Relaxed structures from a DFT study of gaseous IrCl2(NH2); name: amidodichloroiridium

They can include metastable forms and fragments. An ion may have rearranged or come apart. Learned potentials proposed many of the starting structures.

The neutral form of IrCl2(NH2) (2 Cl, 2 H, 1 Ir and 1 N atoms, singlet), relaxed in ωB97X-D3(BJ):
6
pbc="F F F"
Ir 0.038 -0.238 -0.699
Cl -0.089 -2.392 -1.035
Cl 0.273 1.265 -2.265
N -0.055 0.339 0.994
H 0.771 0.451 1.571
H -0.938 0.574 1.434

The cation of IrCl2(NH2) (2 Cl, 2 H, 1 Ir and 1 N atoms, charge +1, doublet), relaxed in ωB97X-D3(BJ):
6
pbc="F F F"
Ir -0.036 -0.249 -0.745
Cl -0.221 -2.355 -0.939
Cl 0.069 1.312 -2.18
N 0.046 0.317 0.948
H 0.933 0.412 1.442
H -0.792 0.562 1.474

The anion of IrCl2(NH2) (2 Cl, 2 H, 1 Ir and 1 N atoms, charge -1, doublet), relaxed in ωB97X-D3(BJ):
6
pbc="F F F"
Ir 0.29 -0.389 -0.919
Cl 0.563 -2.557 -0.088
Cl 0.003 1.641 -2.042
N -0.044 0.346 0.757
H -0.303 -0.286 1.502
H -0.508 1.244 0.79
